Relaxed structures from a DFT study of a Ge vacancy near the interface of pseudomorphic Si0.5Ge0.5 on Si(001)

They can include metastable forms and reference structures, such as a clean host or a free molecule. Learned potentials proposed many of the starting structures, and made any amorphous part.

A periodic cell (Ge59Si180, charge +2), relaxed in r2SCAN:
239
Lattice="12.174 0 0 0 12.174 0 0 0 33.1968" pbc="T T T"
Ge 7.908 0.593 0.699
Si 11.588 1.816 0.683
Si 3.042 3.022 0.74
Si 6.672 4.263 0.677
Ge 10.342 5.468 0.671
Ge 1.83 6.671 0.723
Si 5.46 7.964 0.694
Ge 9.113 9.161 0.706
Ge 0.625 10.31 0.707
Si 4.266 11.572 0.735
Ge 0.022 0.021 2.122
Si 3.65 1.209 2.123
Ge 7.247 2.455 2.118
Ge 10.992 3.63 2.108
Si 2.41 4.82 2.12
Ge 6.069 6.11 2.058
Ge 9.781 7.316 2.134
Si 1.223 8.499 2.133
Si 4.89 9.763 2.106
Si 8.476 10.96 2.137
Si 1.862 0.611 3.524
Si 5.446 1.791 3.527
Ge 9.126 3.041 3.529
Si 0.624 4.256 3.528
Ge 4.231 5.473 3.507
Ge 7.898 6.725 3.527
Si 11.629 7.879 3.523
Ge 3.056 9.147 3.515
Si 6.681 10.357 3.521
Ge 10.316 11.557 3.513
Si 0.014 6.065 4.897
Si 3.646 7.306 4.909
Si 7.284 8.555 4.91
Ge 10.983 9.7 4.917
Si 2.463 11 4.916
Si 6.08 12.171 4.911
Ge 9.723 1.212 5.002
Ge 1.222 2.429 4.951
Ge 4.863 3.621 4.955
Ge 8.489 4.877 4.975
Si 7.85 0.616 6.34
Ge 1.843 6.657 6.31
Ge 5.479 7.887 6.302
Ge 9.117 9.087 6.338
Ge 0.639 10.414 6.338
Si 4.269 11.589 6.285
Si 11.574 1.818 6.381
Si 3.039 3.053 6.371
Si 6.687 4.22 6.372
Ge 10.384 5.485 6.358
Ge 3.658 1.21 7.749
Si 7.271 2.414 7.738
Si 10.979 3.634 7.73
Ge 1.195 8.514 7.738
Ge 4.857 9.766 7.705
Ge 8.533 10.987 7.743
Si 0.004 0.037 7.787
Si 2.463 4.855 7.751
Ge 6.078 6.044 7.786
Si 9.713 7.285 7.787
Ge 9.138 3.017 9.106
Ge 0.618 4.267 9.141
Si 10.378 11.548 9.147
Si 1.819 0.615 9.158
Si 5.486 1.858 9.156
Si 4.237 5.423 9.177
Si 7.919 6.692 9.159
Ge 11.534 7.913 9.203
Ge 3.043 9.115 9.161
Ge 6.687 10.363 9.177
Si 1.242 2.442 10.531
Si 2.42 10.965 10.498
Ge 6.101 0.07 10.601
Ge 9.74 1.17 10.573
Si 4.817 3.607 10.564
Ge 8.509 4.86 10.552
Si 0.032 6.083 10.583
Ge 3.662 7.252 10.601
Ge 7.316 8.507 10.6
Si 10.926 9.775 10.574
Ge 0.627 10.393 11.939
Si 7.936 0.614 12.033
Ge 11.647 1.776 11.978
Si 3.001 3.008 11.966
Ge 6.642 4.21 11.974
Ge 10.38 5.473 11.971
Si 1.824 6.635 11.992
Si 5.484 7.897 11.993
Si 9.153 9.191 11.981
Ge 4.172 11.618 11.959
Ge 1.251 8.514 13.345
Ge 4.912 9.776 13.349
Si 0.401 0.097 13.411
Si 3.227 1.125 13.376
Si 7.209 2.381 13.391
Ge 10.931 3.596 13.415
Si 2.406 4.812 13.37
Ge 6.041 6.082 13.419
Ge 9.71 7.333 13.376
Si 8.694 11.022 13.373
Ge 5.235 1.787 14.735
Si 10.604 11.606 14.722
Si 9.038 3.011 14.774
Si 0.675 4.05 14.775
Si 4.169 5.511 14.789
Si 7.908 6.663 14.787
Ge 11.594 7.884 14.8
Ge 3.024 9.308 14.817
Ge 6.804 10.427 14.761
Ge 9.762 1.187 16.141
Si 8.507 4.845 16.147
Si 6.051 0.036 16.17
Ge 1.347 2.099 16.171
Si 4.814 3.691 16.157
Ge 0.047 5.942 16.174
Si 3.615 7.366 16.174
Ge 7.319 8.512 16.17
Si 10.991 9.768 16.164
Ge 2.304 11.341 16.175
Si 7.89 0.604 17.526
Si 6.675 4.259 17.504
Si 10.325 5.435 17.535
Si 5.449 7.919 17.539
Si 9.17 9.153 17.535
Si 11.583 1.799 17.568
Si 3.072 3.031 17.572
Si 1.846 6.698 17.558
Si 0.584 10.388 17.57
Si 4.261 11.611 17.562
Si 7.303 2.443 18.884
Si 10.963 3.644 18.911
Si 2.431 4.867 18.916
Si 6.076 6.083 18.883
Si 9.755 7.303 18.876
Si 1.219 8.533 18.899
Si 4.838 9.743 18.895
Si 8.503 10.959 18.896
Si 3.687 1.237 18.956
Si 12.134 12.171 18.961
Si 7.915 6.701 20.235
Si 1.825 0.615 20.276
Si 5.511 1.839 20.297
Si 9.128 3.037 20.26
Si 0.606 4.266 20.273
Si 4.269 5.471 20.267
Si 11.563 7.917 20.258
Si 3.033 9.136 20.273
Si 6.679 10.349 20.255
Si 10.306 11.566 20.297
Si 9.716 1.225 21.646
Si 1.213 2.441 21.636
Si 4.877 3.662 21.645
Si 8.52 4.88 21.611
Si 12.172 6.097 21.63
Si 3.647 7.303 21.625
Si 7.295 8.518 21.612
Si 10.938 9.733 21.631
Si 2.426 10.962 21.637
Si 6.091 12.17 21.637
Si 7.905 0.608 23.011
Si 11.557 1.832 22.993
Si 3.043 3.049 22.994
Si 6.706 4.272 22.995
Si 10.342 5.485 22.984
Si 1.825 6.699 22.992
Si 5.477 7.911 22.984
Si 9.116 9.125 22.991
Si 0.596 10.35 22.99
Si 4.258 11.568 22.992
Si 4.865 9.739 24.348
Si 12.162 0.004 24.354
Si 3.647 1.222 24.353
Si 7.297 2.441 24.359
Si 10.948 3.66 24.352
Si 2.43 4.874 24.355
Si 6.085 6.093 24.357
Si 9.728 7.304 24.355
Si 1.208 8.526 24.352
Si 8.516 10.952 24.359
Si 1.82 0.614 25.711
Si 5.472 1.831 25.716
Si 9.128 3.046 25.718
Si 0.603 4.268 25.714
Si 4.258 5.48 25.716
Si 7.91 6.696 25.723
Si 11.558 7.916 25.715
Si 3.039 9.133 25.71
Si 6.689 10.344 25.716
Si 10.342 11.565 25.72
Si 6.079 0.002 27.073
Si 9.733 1.22 27.081
Si 1.211 2.442 27.074
Si 4.863 3.655 27.079
Si 8.515 4.868 27.083
Si 12.165 6.093 27.08
Si 3.643 7.308 27.073
Si 7.296 8.523 27.081
Si 10.949 9.742 27.081
Si 2.429 10.962 27.069
Si 7.904 0.609 28.436
Si 11.566 1.828 28.438
Si 3.039 3.048 28.437
Si 6.691 4.256 28.443
Si 10.343 5.478 28.442
Si 1.821 6.701 28.439
Si 5.469 7.908 28.434
Si 9.123 9.133 28.443
Si 0.609 10.353 28.433
Si 4.255 11.567 28.433
Si 0.007 0.006 29.799
Si 3.645 1.22 29.797
Si 7.293 2.429 29.806
Si 10.955 3.652 29.803
Si 2.433 4.876 29.799
Si 6.073 6.084 29.799
Si 9.725 7.305 29.801
Si 1.213 8.534 29.798
Si 4.862 9.738 29.788
Si 8.513 10.964 29.803
Si 11.558 7.918 31.148
Si 1.835 0.605 31.172
Si 5.462 1.827 31.168
Si 9.128 3.034 31.158
Si 0.617 4.253 31.159
Si 4.255 5.479 31.172
Si 7.895 6.695 31.16
Si 3.045 9.134 31.159
Si 6.681 10.35 31.154
Si 10.353 11.572 31.15
Si 9.763 1.221 32.524
Si 1.234 2.436 32.537
Si 4.841 3.648 32.541
Si 8.481 4.855 32.506
Si 0.003 6.091 32.49
Si 3.662 7.32 32.524
Si 7.273 8.524 32.515
Si 10.952 9.748 32.502
Si 2.469 10.96 32.533
Si 6.052 12.167 32.52

A periodic cell (Ge59Si180), relaxed in HSE06:
239
Lattice="12.174 0 0 0 12.174 0 0 0 33.1968" pbc="T T T"
Ge 7.907 0.597 0.693
Si 11.589 1.817 0.676
Si 3.042 3.022 0.734
Si 6.67 4.267 0.669
Ge 10.343 5.471 0.666
Ge 1.832 6.67 0.718
Si 5.462 7.971 0.686
Ge 9.114 9.165 0.701
Ge 0.628 10.311 0.702
Si 4.268 11.576 0.729
Ge 6.071 6.113 2.047
Ge 0.024 0.02 2.116
Si 3.651 1.21 2.115
Ge 7.246 2.456 2.11
Ge 10.992 3.627 2.1
Si 2.411 4.815 2.114
Ge 9.787 7.319 2.127
Si 1.227 8.497 2.128
Si 4.895 9.768 2.096
Si 8.476 10.962 2.129
Si 1.863 0.617 3.518
Si 5.442 1.793 3.521
Ge 9.122 3.046 3.527
Si 0.621 4.257 3.519
Ge 4.23 5.475 3.499
Ge 7.896 6.733 3.519
Si 11.634 7.881 3.519
Ge 3.059 9.154 3.508
Si 6.681 10.363 3.515
Ge 10.314 11.556 3.512
Si 6.079 -0.001 4.9
Ge 1.222 2.431 4.946
Ge 4.865 3.622 4.948
Si 0.017 6.064 4.884
Si 3.651 7.308 4.897
Si 7.287 8.56 4.896
Ge 10.986 9.699 4.912
Si 2.466 11.006 4.907
Ge 9.719 1.213 4.995
Ge 8.489 4.883 4.966
Si 7.843 0.619 6.332
Ge 10.382 5.495 6.349
Ge 1.843 6.66 6.295
Ge 5.482 7.889 6.291
Ge 9.114 9.088 6.335
Ge 0.64 10.423 6.335
Si 4.269 11.593 6.277
Si 11.57 1.824 6.376
Si 3.038 3.059 6.366
Si 6.687 4.223 6.365
Ge 3.66 1.213 7.74
Si 7.271 2.417 7.723
Si 10.979 3.642 7.716
Si 2.47 4.863 7.737
Ge 1.193 8.512 7.723
Ge 4.862 9.766 7.691
Ge 8.531 10.99 7.732
Si 0.001 0.047 7.782
Ge 6.084 6.045 7.78
Si 9.714 7.287 7.785
Si 1.818 0.623 9.149
Si 5.491 1.864 9.144
Ge 9.136 3.022 9.093
Ge 0.618 4.282 9.122
Ge 3.043 9.109 9.144
Si 10.371 11.555 9.137
Si 4.239 5.425 9.171
Si 7.92 6.696 9.162
Ge 11.531 7.921 9.202
Ge 6.685 10.368 9.173
Si 1.242 2.46 10.507
Si 2.423 10.96 10.469
Ge 6.103 0.078 10.596
Ge 9.739 1.175 10.565
Si 4.816 3.607 10.552
Ge 8.511 4.86 10.552
Si 0.037 6.089 10.58
Ge 3.663 7.25 10.599
Ge 7.319 8.514 10.605
Si 10.928 9.788 10.567
Si 2.998 3.009 11.945
Ge 0.632 10.406 11.922
Ge 4.166 11.626 11.934
Si 7.937 0.621 12.036
Ge 11.646 1.787 11.951
Ge 6.636 4.209 11.974
Ge 10.385 5.473 11.975
Si 1.823 6.633 11.999
Si 5.48 7.905 12
Si 9.159 9.203 11.984
Si 3.138 1.101 13.332
Ge 1.256 8.529 13.344
Ge 4.914 9.796 13.35
Si 0.484 0.142 13.368
Si 7.178 2.371 13.4
Ge 10.931 3.587 13.42
Si 2.405 4.8 13.371
Ge 6.036 6.082 13.427
Ge 9.717 7.339 13.381
Si 8.729 11.04 13.379
Ge 5.174 1.771 14.734
Si 10.666 11.625 14.718
Si 9.023 3.004 14.777
Si 0.688 3.999 14.783
Si 4.154 5.52 14.8
Si 7.908 6.664 14.793
Ge 11.607 7.877 14.812
Ge 3.013 9.355 14.826
Ge 6.819 10.442 14.763
Ge 9.772 1.183 16.148
Si 6.038 0.038 16.182
Ge 1.363 2.041 16.22
Si 4.798 3.69 16.165
Si 8.507 4.842 16.154
Ge 0.064 5.915 16.181
Si 3.605 7.391 16.181
Ge 7.324 8.518 16.179
Si 11.014 9.776 16.172
Ge 2.29 11.4 16.231
Si 7.888 0.604 17.529
Si 6.668 4.254 17.506
Si 10.328 5.429 17.542
Si 5.445 7.92 17.548
Si 9.181 9.16 17.538
Si 11.578 1.794 17.6
Si 3.072 3.026 17.603
Si 1.848 6.695 17.575
Si 0.589 10.389 17.603
Si 4.263 11.608 17.595
Si 7.308 2.443 18.891
Si 10.966 3.643 18.928
Si 2.438 4.867 18.935
Si 6.076 6.081 18.888
Si 9.762 7.302 18.879
Si 1.22 8.528 18.917
Si 4.841 9.739 18.915
Si 8.504 10.959 18.905
Si 3.703 1.238 18.985
Si 12.128 12.166 18.991
Si 7.917 6.7 20.236
Si 1.829 0.614 20.29
Si 5.522 1.841 20.316
Si 9.128 3.038 20.271
Si 0.608 4.269 20.288
Si 4.274 5.47 20.281
Si 11.564 7.912 20.27
Si 3.035 9.129 20.288
Si 6.682 10.342 20.266
Si 10.3 11.563 20.316
Si 1.218 2.439 21.646
Si 8.524 4.88 21.618
Si 0.001 6.094 21.642
Si 3.654 7.299 21.637
Si 7.302 8.512 21.62
Si 10.939 9.728 21.642
Si 2.43 10.958 21.647
Si 6.1 12.166 21.648
Si 9.717 1.224 21.658
Si 4.887 3.662 21.658
Si 7.908 0.605 23.022
Si 11.56 1.83 23
Si 3.048 3.048 23
Si 6.711 4.274 23.005
Si 10.344 5.482 22.992
Si 1.828 6.697 23
Si 5.482 7.909 22.992
Si 9.118 9.119 23
Si 0.597 10.347 22.996
Si 4.263 11.566 22.998
Si 12.167 0.001 24.358
Si 3.653 1.219 24.357
Si 7.303 2.44 24.366
Si 10.953 3.657 24.357
Si 2.435 4.872 24.36
Si 6.092 6.093 24.364
Si 9.734 7.3 24.362
Si 1.214 8.524 24.357
Si 4.873 9.737 24.353
Si 8.522 10.948 24.366
Si 1.824 0.612 25.712
Si 5.475 1.83 25.719
Si 9.132 3.043 25.722
Si 0.606 4.266 25.716
Si 4.262 5.479 25.718
Si 7.914 6.694 25.728
Si 11.563 7.914 25.718
Si 3.044 9.132 25.711
Si 6.693 10.344 25.72
Si 10.347 11.562 25.723
Si 6.085 0 27.073
Si 9.739 1.216 27.082
Si 1.216 2.44 27.074
Si 4.869 3.653 27.08
Si 8.521 4.865 27.085
Si 12.172 6.09 27.081
Si 3.648 7.306 27.072
Si 7.303 8.521 27.082
Si 10.956 9.739 27.083
Si 2.436 10.96 27.068
Si 7.908 0.608 28.436
Si 11.569 1.827 28.437
Si 3.042 3.047 28.436
Si 6.694 4.255 28.443
Si 10.347 5.477 28.441
Si 1.826 6.701 28.438
Si 5.473 7.907 28.432
Si 9.127 9.133 28.442
Si 0.614 10.353 28.431
Si 4.258 11.567 28.431
Si 0.013 0.004 29.796
Si 3.649 1.219 29.793
Si 7.298 2.427 29.804
Si 10.96 3.65 29.8
Si 2.439 4.875 29.796
Si 6.078 6.082 29.796
Si 9.73 7.303 29.798
Si 1.219 8.533 29.794
Si 4.867 9.736 29.783
Si 8.518 10.962 29.8
Si 11.561 7.919 31.142
Si 6.683 10.35 31.148
Si 10.357 11.574 31.145
Si 1.837 0.606 31.168
Si 5.463 1.828 31.164
Si 9.131 3.035 31.154
Si 0.621 4.253 31.154
Si 4.258 5.48 31.169
Si 7.897 6.696 31.155
Si 3.049 9.135 31.154
Si 9.768 1.22 32.516
Si 1.237 2.434 32.531
Si 4.843 3.647 32.535
Si 8.484 4.853 32.499
Si 0.007 6.091 32.482
Si 3.668 7.321 32.519
Si 7.276 8.524 32.507
Si 10.956 9.748 32.493
Si 2.475 10.959 32.527
Si 6.054 12.165 32.511

A periodic cell (Ge59Si180, charge -1, net moment 1 μB), relaxed in HSE06:
239
Lattice="12.174 0 0 0 12.174 0 0 0 33.1968" pbc="T T T"
Ge 7.906 0.597 0.696
Si 11.588 1.816 0.679
Si 3.042 3.021 0.737
Si 6.67 4.267 0.673
Ge 10.343 5.47 0.669
Ge 1.831 6.67 0.722
Si 5.461 7.97 0.69
Ge 9.113 9.164 0.705
Ge 0.626 10.311 0.705
Si 4.267 11.576 0.731
Ge 0.022 0.02 2.12
Si 3.651 1.209 2.12
Ge 7.246 2.456 2.115
Ge 10.992 3.625 2.105
Si 2.412 4.815 2.118
Ge 6.07 6.113 2.053
Ge 9.786 7.318 2.132
Si 1.226 8.497 2.132
Si 4.894 9.768 2.101
Si 8.475 10.962 2.133
Si 1.863 0.617 3.523
Si 5.442 1.792 3.527
Ge 9.121 3.046 3.535
Si 0.622 4.256 3.525
Ge 4.23 5.474 3.506
Ge 7.896 6.732 3.528
Si 11.633 7.882 3.526
Ge 3.058 9.155 3.513
Si 6.68 10.364 3.521
Ge 10.312 11.556 3.518
Si 6.079 0 4.909
Si 0.018 6.063 4.889
Si 3.65 7.309 4.903
Si 7.286 8.561 4.905
Ge 10.985 9.7 4.921
Si 2.465 11.007 4.914
Ge 9.717 1.212 5.004
Ge 1.222 2.43 4.953
Ge 4.865 3.621 4.957
Ge 8.488 4.882 4.977
Si 7.842 0.618 6.346
Ge 1.842 6.661 6.302
Ge 5.48 7.89 6.3
Ge 9.112 9.093 6.348
Ge 0.64 10.424 6.344
Si 4.267 11.596 6.284
Si 11.569 1.822 6.384
Si 3.038 3.057 6.375
Si 6.687 4.219 6.378
Ge 10.384 5.496 6.357
Si 7.268 2.414 7.743
Si 10.977 3.64 7.723
Si 2.468 4.862 7.744
Ge 1.194 8.513 7.733
Ge 4.862 9.769 7.699
Si 0.002 0.047 7.794
Ge 3.659 1.213 7.753
Ge 6.079 6.044 7.788
Si 9.718 7.289 7.793
Ge 8.534 10.993 7.753
Ge 9.139 3.018 9.108
Ge 0.616 4.278 9.129
Si 1.817 0.623 9.164
Si 5.486 1.86 9.166
Si 4.235 5.421 9.182
Si 7.92 6.697 9.162
Ge 11.533 7.926 9.215
Ge 3.044 9.114 9.153
Ge 6.681 10.373 9.188
Si 10.377 11.559 9.16
Si 1.238 2.46 10.522
Si 2.424 10.961 10.485
Ge 6.092 0.072 10.625
Ge 9.75 1.181 10.593
Si 4.8 3.603 10.573
Ge 8.504 4.862 10.556
Si 0.034 6.087 10.583
Ge 3.664 7.253 10.602
Ge 7.326 8.513 10.606
Si 10.945 9.794 10.591
Ge 11.659 1.79 11.988
Si 2.984 2.998 11.974
Ge 6.632 4.202 11.981
Ge 10.375 5.481 11.975
Si 1.821 6.634 11.996
Si 5.49 7.899 11.998
Si 9.161 9.211 11.99
Ge 0.648 10.42 11.959
Ge 4.153 11.618 11.97
Si 7.938 0.621 12.05
Si 0.531 0.162 13.42
Si 3.097 1.084 13.373
Si 7.165 2.365 13.415
Ge 10.925 3.613 13.428
Si 2.389 4.811 13.375
Ge 6.035 6.075 13.431
Ge 9.717 7.349 13.385
Ge 1.275 8.52 13.352
Ge 4.915 9.768 13.361
Si 8.743 11.046 13.395
Si 10.68 11.654 14.736
Ge 5.161 1.741 14.75
Si 9.015 3.014 14.778
Si 0.649 4.108 14.807
Si 4.164 5.471 14.801
Si 7.908 6.664 14.793
Ge 11.596 7.93 14.813
Ge 6.824 10.433 14.763
Ge 3.052 9.251 14.858
Ge 1.324 2.134 16.109
Ge 2.315 11.321 16.097
Si 6.03 0.012 16.191
Ge 9.774 1.207 16.157
Si 4.791 3.657 16.173
Si 8.502 4.847 16.158
Ge 0.038 5.993 16.18
Si 3.629 7.315 16.182
Ge 7.327 8.513 16.184
Si 11.021 9.809 16.184
Si 7.885 0.602 17.522
Si 6.662 4.248 17.505
Si 10.323 5.444 17.544
Si 9.186 9.166 17.537
Si 11.605 1.838 17.571
Si 3.02 3.03 17.573
Si 1.848 6.695 17.581
Si 5.45 7.904 17.552
Si 0.644 10.384 17.572
Si 4.226 11.561 17.559
Si 12.152 0.003 18.937
Si 3.676 1.222 18.93
Si 7.303 2.438 18.887
Si 10.957 3.647 18.924
Si 2.437 4.861 18.931
Si 6.078 6.073 18.893
Si 9.757 7.309 18.884
Si 1.219 8.533 18.913
Si 4.846 9.736 18.908
Si 8.506 10.962 18.902
Si 7.916 6.699 20.241
Si 1.827 0.613 20.272
Si 5.494 1.83 20.281
Si 9.122 3.042 20.267
Si 0.604 4.268 20.283
Si 4.266 5.472 20.28
Si 11.569 7.908 20.268
Si 3.038 9.127 20.283
Si 6.684 10.337 20.261
Si 10.325 11.572 20.281
Si 9.723 1.221 21.64
Si 1.216 2.436 21.635
Si 4.88 3.653 21.642
Si 8.52 4.877 21.62
Si -0.001 6.091 21.642
Si 3.654 7.301 21.637
Si 7.302 8.514 21.621
Si 10.944 9.735 21.626
Si 2.43 10.96 21.635
Si 6.092 12.168 21.63
Si 7.907 0.604 23.001
Si 11.559 1.828 22.991
Si 3.043 3.045 22.992
Si 6.702 4.269 22.996
Si 10.343 5.479 22.992
Si 1.827 6.696 22.997
Si 5.481 7.911 22.991
Si 9.124 9.123 22.991
Si 0.599 10.348 22.987
Si 4.26 11.566 22.989
Si 4.871 9.74 24.349
Si 12.166 0 24.351
Si 3.651 1.219 24.35
Si 7.303 2.437 24.355
Si 10.952 3.653 24.353
Si 2.434 4.869 24.355
Si 6.088 6.089 24.359
Si 9.735 7.301 24.356
Si 1.213 8.525 24.352
Si 8.52 10.95 24.355
Si 1.822 0.612 25.708
Si 5.476 1.828 25.712
Si 9.13 3.04 25.716
Si 0.605 4.264 25.713
Si 4.26 5.477 25.715
Si 7.913 6.694 25.72
Si 11.562 7.914 25.715
Si 3.042 9.133 25.707
Si 6.693 10.345 25.714
Si 10.344 11.563 25.716
Si 6.084 0 27.07
Si 9.738 1.215 27.078
Si 1.216 2.438 27.071
Si 4.869 3.651 27.075
Si 8.52 4.864 27.079
Si 12.171 6.089 27.078
Si 3.647 7.305 27.069
Si 7.301 8.52 27.077
Si 10.953 9.739 27.078
Si 2.434 10.96 27.066
Si 7.907 0.607 28.434
Si 11.568 1.826 28.435
Si 3.043 3.046 28.433
Si 6.694 4.255 28.44
Si 10.346 5.476 28.438
Si 1.825 6.701 28.436
Si 5.472 7.907 28.429
Si 9.124 9.132 28.439
Si 0.611 10.353 28.429
Si 4.257 11.567 28.429
Si 0.012 0.003 29.795
Si 3.649 1.218 29.793
Si 7.297 2.427 29.803
Si 10.96 3.649 29.799
Si 2.438 4.874 29.795
Si 6.077 6.081 29.794
Si 9.729 7.302 29.796
Si 1.217 8.532 29.793
Si 4.866 9.735 29.782
Si 8.517 10.961 29.799
Si 11.56 7.918 31.143
Si 6.681 10.349 31.148
Si 10.355 11.573 31.145
Si 1.837 0.606 31.169
Si 5.463 1.828 31.164
Si 9.13 3.035 31.154
Si 0.62 4.253 31.154
Si 4.258 5.48 31.169
Si 7.896 6.695 31.155
Si 3.048 9.135 31.154
Si 9.766 1.219 32.517
Si 1.236 2.434 32.533
Si 4.843 3.647 32.537
Si 8.483 4.853 32.501
Si 0.006 6.09 32.483
Si 3.667 7.32 32.52
Si 7.275 8.524 32.509
Si 10.954 9.746 32.495
Si 2.474 10.958 32.529
Si 6.054 12.165 32.513
